Relaxed structures from a DFT study of Ni(CH3N(CH3)CH2C(CH3)O) adsorbed on Ni-terminated δ-Ni2Si(100) (axes b < a < c)

They can include metastable forms and reference structures, such as a clean host or a free molecule. Learned potentials proposed many of the starting structures, and made any amorphous part.

A slab (C5H11NNi49OSi24), relaxed in rev-vdW-DF2 with the first 32 atoms held:
91
Lattice="10.2355 0 0 -0.551 10.2207 0 0 0 25" pbc="T T F"
Ni 0.311 1.679 6
Ni 7.85 4.234 6
Ni 5.154 6.789 6
Ni 2.457 9.344 6
Ni 4.737 0.949 6.646
Ni 2.041 3.504 6.646
Ni 9.58 6.059 6.646
Ni 6.883 8.614 6.646
Si 9.008 0.055 6.872
Si 6.311 2.61 6.872
Si 3.615 5.165 6.872
Si 0.918 7.72 6.872
Si 2.542 1.332 7.232
Si -0.155 3.887 7.232
Si 7.384 6.443 7.232
Si 4.687 8.998 7.232
Ni 8.507 2.226 7.459
Ni 5.81 4.782 7.459
Ni 3.114 7.337 7.459
Ni 0.417 9.892 7.459
Ni 6.777 0.401 8.104
Ni 4.081 2.956 8.104
Ni 1.384 5.511 8.104
Ni 8.923 8.067 8.104
Ni 0.762 2.154 8.508
Ni 8.3 4.709 8.508
Ni 5.604 7.264 8.508
Ni 2.907 9.819 8.508
Ni 9.268 0.329 9.154
Ni 6.571 2.884 9.154
Ni 3.874 5.439 9.154
Ni 1.178 7.994 9.154
Si 2.292 3.778 9.339
Si 5.001 1.218 9.35
Si 9.835 6.332 9.363
Si 7.152 8.895 9.376
Si 8.725 2.464 9.785
Si 6.032 5.022 9.791
Si 3.352 7.58 9.782
Si 0.642 10.123 9.781
Ni 2.782 1.578 9.921
Ni 0.07 4.139 9.946
Ni 7.615 6.696 9.939
Ni 4.935 9.245 9.938
Ni 7.179 0.862 10.542
Ni 1.801 5.963 10.53
Ni 9.361 8.477 10.539
Ni 4.485 3.384 10.595
Ni 0.34 1.716 10.96
Ni 7.894 4.276 11.032
Ni 5.223 6.864 11.045
Ni 2.508 9.391 11.033
Ni 4.71 0.927 11.59
Ni 2.009 3.481 11.561
Ni 9.548 6.027 11.607
Ni 6.913 8.646 11.618
Si 2.535 1.313 12.246
Ni 8.482 2.202 12.222
Si 6.238 2.555 12.216
Ni 5.799 4.78 12.211
Si 3.562 5.098 12.185
Ni 3.11 7.319 12.213
Si 0.861 7.652 12.245
Ni 0.385 9.852 12.184
Si -0.173 3.874 12.315
Si 7.374 6.452 12.276
Si 4.694 8.996 12.273
Si 8.991 0.039 12.546
Ni 6.746 0.392 12.918
Ni 1.377 5.495 12.876
Ni 8.907 8.036 12.926
Ni 4.032 2.946 12.999
Ni 0.61 1.865 13.369
N 3.748 2.829 15.023
H 3.548 0.739 15.082
H 2.123 4.197 15.118
C 1.508 1.43 15.193
O 0.68 2.428 15.196
H 5.605 1.817 15.26
H 5.703 3.599 15.31
H 3.758 4.918 15.326
H 1.037 9.467 15.258
C 3.006 1.616 15.47
H 9.65 10.175 15.512
C 5.11 2.729 15.62
C 3.115 4.062 15.563
C 1.036 0.082 15.712
H 3.085 1.576 16.581
H 5.04 2.701 16.724
H 3.003 3.976 16.661
H 1.192 0.046 16.807

A slab (C5H11NNi49OSi24), relaxed in rev-vdW-DF2 with the first 32 atoms held:
91
Lattice="10.2355 0 0 -0.551 10.2207 0 0 0 25" pbc="T T F"
Ni 0.311 1.679 6
Ni 7.85 4.234 6
Ni 5.154 6.789 6
Ni 2.457 9.344 6
Ni 4.737 0.949 6.646
Ni 2.041 3.504 6.646
Ni 9.58 6.059 6.646
Ni 6.883 8.614 6.646
Si 9.008 0.055 6.872
Si 6.311 2.61 6.872
Si 3.615 5.165 6.872
Si 0.918 7.72 6.872
Si 2.542 1.332 7.232
Si -0.155 3.887 7.232
Si 7.384 6.443 7.232
Si 4.687 8.998 7.232
Ni 8.507 2.226 7.459
Ni 5.81 4.782 7.459
Ni 3.114 7.337 7.459
Ni 0.417 9.892 7.459
Ni 6.777 0.401 8.104
Ni 4.081 2.956 8.104
Ni 1.384 5.511 8.104
Ni 8.923 8.067 8.104
Ni 0.762 2.154 8.508
Ni 8.3 4.709 8.508
Ni 5.604 7.264 8.508
Ni 2.907 9.819 8.508
Ni 9.268 0.329 9.154
Ni 6.571 2.884 9.154
Ni 3.874 5.439 9.154
Ni 1.178 7.994 9.154
Si 9.829 6.325 9.299
Si 5.004 1.234 9.388
Si 2.304 3.77 9.38
Si 7.136 8.889 9.386
Si 8.738 2.458 9.774
Si 6.022 5.023 9.777
Si 3.355 7.585 9.779
Si 0.657 10.144 9.77
Ni 0.088 4.137 9.935
Ni 7.613 6.695 9.938
Ni 2.789 1.586 9.952
Ni 4.926 9.26 9.951
Ni 7.213 0.822 10.534
Ni 4.466 3.421 10.542
Ni 1.834 5.922 10.58
Ni 9.315 8.527 10.589
Ni 7.876 4.267 10.927
Ni 0.376 1.756 11.026
Ni 5.234 6.865 11.021
Ni 2.551 9.438 11.047
Ni 9.553 6.05 11.518
Ni 4.788 1.006 11.636
Ni 2.001 3.529 11.652
Ni 6.908 8.568 11.661
Si 0.947 7.724 11.889
Ni 8.494 2.192 12.188
Ni 5.756 4.778 12.182
Ni 3.157 7.352 12.202
Ni 0.426 9.917 12.184
Si 8.412 10.212 12.167
Si 2.563 1.361 12.287
Si -0.181 3.894 12.278
Si 3.526 5.121 12.313
Si 7.392 6.424 12.312
Si 4.723 9.032 12.294
Si 6.317 2.625 12.562
Ni 6.798 0.396 12.929
Ni 4.068 2.965 12.94
Ni 1.303 5.643 12.988
Ni 9.098 7.921 13.057
Ni 8.035 4.436 13.284
H 9.576 9.005 14.259
O 0.524 6.073 14.721
C 9.695 6.778 14.897
C -0.439 8.254 15.143
N 8.179 4.725 15.268
H 6.083 5.048 15.416
H 7.605 6.739 15.416
H 0.596 8.527 15.388
H -0.062 4.029 15.468
H 8.904 2.766 15.576
C 8.502 6.132 15.605
H 6.608 3.364 15.666
C 9.179 3.791 15.856
C 6.854 4.413 15.869
H 9.088 8.596 15.912
H 8.716 6.182 16.698
H 9.177 3.889 16.959
H 6.885 4.578 16.963

A slab (C5H11NNi49OSi24), relaxed in rev-vdW-DF2 with the first 32 atoms held:
91
Lattice="10.2355 0 0 -0.551 10.2207 0 0 0 25" pbc="T T F"
Ni 0.311 1.679 6
Ni 7.85 4.234 6
Ni 5.154 6.789 6
Ni 2.457 9.344 6
Ni 4.737 0.949 6.646
Ni 2.041 3.504 6.646
Ni 9.58 6.059 6.646
Ni 6.883 8.614 6.646
Si 9.008 0.055 6.872
Si 6.311 2.61 6.872
Si 3.615 5.165 6.872
Si 0.918 7.72 6.872
Si 2.542 1.332 7.232
Si -0.155 3.887 7.232
Si 7.384 6.443 7.232
Si 4.687 8.998 7.232
Ni 8.507 2.226 7.459
Ni 5.81 4.782 7.459
Ni 3.114 7.337 7.459
Ni 0.417 9.892 7.459
Ni 6.777 0.401 8.104
Ni 4.081 2.956 8.104
Ni 1.384 5.511 8.104
Ni 8.923 8.067 8.104
Ni 0.762 2.154 8.508
Ni 8.3 4.709 8.508
Ni 5.604 7.264 8.508
Ni 2.907 9.819 8.508
Ni 9.268 0.329 9.154
Ni 6.571 2.884 9.154
Ni 3.874 5.439 9.154
Ni 1.178 7.994 9.154
Si 4.999 1.216 9.333
Si 2.295 3.786 9.336
Si 9.844 6.341 9.374
Si 7.147 8.884 9.354
Si 8.736 2.472 9.787
Si 6.034 5.017 9.793
Si 3.337 7.566 9.787
Si 0.635 10.125 9.788
Ni 2.773 1.587 9.908
Ni 0.077 4.142 9.933
Ni 7.62 6.687 9.939
Ni 4.929 9.236 9.927
Ni 7.203 0.841 10.527
Ni 1.808 5.946 10.543
Ni 9.324 8.521 10.549
Ni 4.483 3.379 10.597
Ni 0.353 1.715 11.049
Ni 7.906 4.29 11.044
Ni 5.185 6.84 11.044
Ni 2.491 9.376 10.968
Ni 4.721 0.919 11.553
Ni 2.024 3.488 11.568
Ni 9.583 6.065 11.61
Ni 6.869 8.591 11.594
Si 2.513 1.345 12.217
Ni 8.483 2.209 12.22
Si 6.242 2.548 12.204
Ni 5.797 4.766 12.203
Ni 3.073 7.311 12.23
Ni 0.407 9.846 12.225
Si -0.162 3.876 12.263
Si 3.554 5.091 12.255
Si 7.379 6.431 12.274
Si 4.692 8.964 12.265
Si 8.408 10.21 12.277
Si 0.865 7.662 12.478
Ni 6.761 0.385 12.879
Ni 1.364 5.465 12.917
Ni 8.882 8.039 12.933
Ni 4.056 2.898 13.01
Ni 2.796 9.771 13.368
N 3.99 2.631 15.038
H 2.01 1.855 15.149
H 5.716 1.446 15.158
H 2.145 3.642 15.219
O 2.309 9.958 15.189
C 3.581 10.216 15.224
H 5.772 3.773 15.273
H 4.256 4.716 15.307
H 4.164 8.151 15.442
H 5.552 9.279 15.425
C 4.675 1.399 15.516
C 2.592 2.693 15.545
C 4.733 3.781 15.628
C 4.513 9.141 15.761
H 4.714 1.456 16.63
H 2.593 2.644 16.65
H 4.715 3.718 16.732
H 4.499 9.176 16.866

A slab (C5H11NNi49OSi24), relaxed in rev-vdW-DF2 with the first 32 atoms held:
91
Lattice="10.2355 0 0 -0.551 10.2207 0 0 0 25" pbc="T T F"
Ni 0.311 1.679 6
Ni 7.85 4.234 6
Ni 5.154 6.789 6
Ni 2.457 9.344 6
Ni 4.737 0.949 6.646
Ni 2.041 3.504 6.646
Ni 9.58 6.059 6.646
Ni 6.883 8.614 6.646
Si 9.008 0.055 6.872
Si 6.311 2.61 6.872
Si 3.615 5.165 6.872
Si 0.918 7.72 6.872
Si 2.542 1.332 7.232
Si -0.155 3.887 7.232
Si 7.384 6.443 7.232
Si 4.687 8.998 7.232
Ni 8.507 2.226 7.459
Ni 5.81 4.782 7.459
Ni 3.114 7.337 7.459
Ni 0.417 9.892 7.459
Ni 6.777 0.401 8.104
Ni 4.081 2.956 8.104
Ni 1.384 5.511 8.104
Ni 8.923 8.067 8.104
Ni 0.762 2.154 8.508
Ni 8.3 4.709 8.508
Ni 5.604 7.264 8.508
Ni 2.907 9.819 8.508
Ni 9.268 0.329 9.154
Ni 6.571 2.884 9.154
Ni 3.874 5.439 9.154
Ni 1.178 7.994 9.154
Si 5.007 1.23 9.381
Si 2.304 3.776 9.364
Si 9.828 6.333 9.351
Si 7.14 8.885 9.379
Si 8.735 2.456 9.775
Si 6.026 5.024 9.777
Si 3.341 7.58 9.788
Si 0.657 10.142 9.778
Ni 2.79 1.585 9.943
Ni 0.088 4.135 9.927
Ni 4.922 9.252 9.947
Ni 7.608 6.692 9.973
Ni 7.215 0.812 10.535
Ni 4.476 3.417 10.54
Ni 9.344 8.52 10.524
Ni 1.804 5.942 10.592
Ni 7.88 4.265 10.938
Ni 0.37 1.742 11.028
Ni 5.204 6.843 11.032
Ni 2.532 9.425 11.045
Ni 4.773 0.987 11.626
Ni 2.012 3.502 11.617
Ni 9.546 6.024 11.58
Ni 6.863 8.577 11.633
Si 0.88 7.675 12.092
Ni 8.483 2.176 12.175
Ni 5.773 4.764 12.19
Ni 3.116 7.346 12.212
Ni 0.416 9.892 12.197
Si 2.551 1.343 12.278
Si -0.174 3.872 12.263
Si 3.546 5.118 12.277
Si 4.688 9.017 12.285
Si 8.403 10.206 12.26
Si 7.379 6.419 12.37
Si 6.304 2.604 12.533
Ni 6.77 0.382 12.933
Ni 4.059 2.952 12.927
Ni 8.942 8.057 12.886
Ni 1.36 5.55 13.002
Ni 8.055 4.389 13.317
H 9.664 8.075 14.681
O 0.644 5.391 14.853
H 8.694 2.236 15.345
H -0.11 3.303 15.409
N 8.249 4.299 15.356
C -0.186 6.118 15.432
H 6.507 3.109 15.518
H 1.028 7.89 15.46
H 6.209 4.865 15.556
C -0.02 7.582 15.557
C 9.106 3.157 15.776
H 7.967 6.336 15.754
C 6.882 4.068 15.896
C 8.735 5.567 15.947
H 9.743 7.991 16.462
H 9.111 3.083 16.882
H 6.91 4.042 17.004
H 8.808 5.459 17.054

A slab (C5H11NNi49OSi24), relaxed in rev-vdW-DF2 with the first 32 atoms held:
91
Lattice="10.2355 0 0 -0.551 10.2207 0 0 0 25" pbc="T T F"
Ni 0.311 1.679 6
Ni 7.85 4.234 6
Ni 5.154 6.789 6
Ni 2.457 9.344 6
Ni 4.737 0.949 6.646
Ni 2.041 3.504 6.646
Ni 9.58 6.059 6.646
Ni 6.883 8.614 6.646
Si 9.008 0.055 6.872
Si 6.311 2.61 6.872
Si 3.615 5.165 6.872
Si 0.918 7.72 6.872
Si 2.542 1.332 7.232
Si -0.155 3.887 7.232
Si 7.384 6.443 7.232
Si 4.687 8.998 7.232
Ni 8.507 2.226 7.459
Ni 5.81 4.782 7.459
Ni 3.114 7.337 7.459
Ni 0.417 9.892 7.459
Ni 6.777 0.401 8.104
Ni 4.081 2.956 8.104
Ni 1.384 5.511 8.104
Ni 8.923 8.067 8.104
Ni 0.762 2.154 8.508
Ni 8.3 4.709 8.508
Ni 5.604 7.264 8.508
Ni 2.907 9.819 8.508
Ni 9.268 0.329 9.154
Ni 6.571 2.884 9.154
Ni 3.874 5.439 9.154
Ni 1.178 7.994 9.154
Si 9.83 6.325 9.304
Si 5.006 1.234 9.386
Si 2.304 3.772 9.374
Si 7.135 8.891 9.379
Si 8.736 2.45 9.784
Si 6.025 5.021 9.78
Si 3.351 7.585 9.779
Si 0.655 10.143 9.775
Ni 2.788 1.586 9.948
Ni 0.086 4.13 9.932
Ni 7.613 6.697 9.937
Ni 4.923 9.259 9.945
Ni 7.217 0.819 10.547
Ni 4.471 3.416 10.542
Ni 1.824 5.929 10.578
Ni 9.309 8.537 10.555
Ni 7.876 4.255 10.932
Ni 0.375 1.748 11.032
Ni 5.226 6.858 11.027
Ni 2.54 9.437 11.05
Ni 9.562 6.035 11.518
Ni 4.786 1.001 11.632
Ni 2.005 3.525 11.64
Ni 6.897 8.59 11.642
Si 0.92 7.72 11.922
Ni 8.493 2.186 12.212
Ni 5.769 4.766 12.191
Ni 3.139 7.346 12.197
Ni 0.415 9.905 12.203
Si 2.561 1.356 12.282
Si -0.166 3.871 12.281
Si 3.535 5.117 12.279
Si 7.372 6.435 12.283
Si 4.707 9.028 12.282
Si 8.412 10.19 12.289
Si 6.317 2.616 12.565
Ni 6.782 0.389 12.946
Ni 4.066 2.962 12.939
Ni 1.295 5.601 13.002
Ni 9.038 7.932 12.976
Ni 8.105 4.514 13.283
O 0.624 6.362 14.599
C 9.785 7.103 14.801
H 0.647 8.976 14.95
N 8.291 4.989 15.23
H 7.673 6.998 15.295
H 6.186 5.276 15.365
H 0.064 4.349 15.472
C 8.586 6.421 15.502
C -0.158 8.447 15.478
H 9.191 9.097 15.531
H 9.058 3.067 15.665
H 6.747 3.618 15.713
C 9.31 4.114 15.874
C 6.972 4.684 15.851
H 0.186 8.247 16.512
H 8.781 6.506 16.596
H 7 4.914 16.933
H 9.307 4.282 16.968
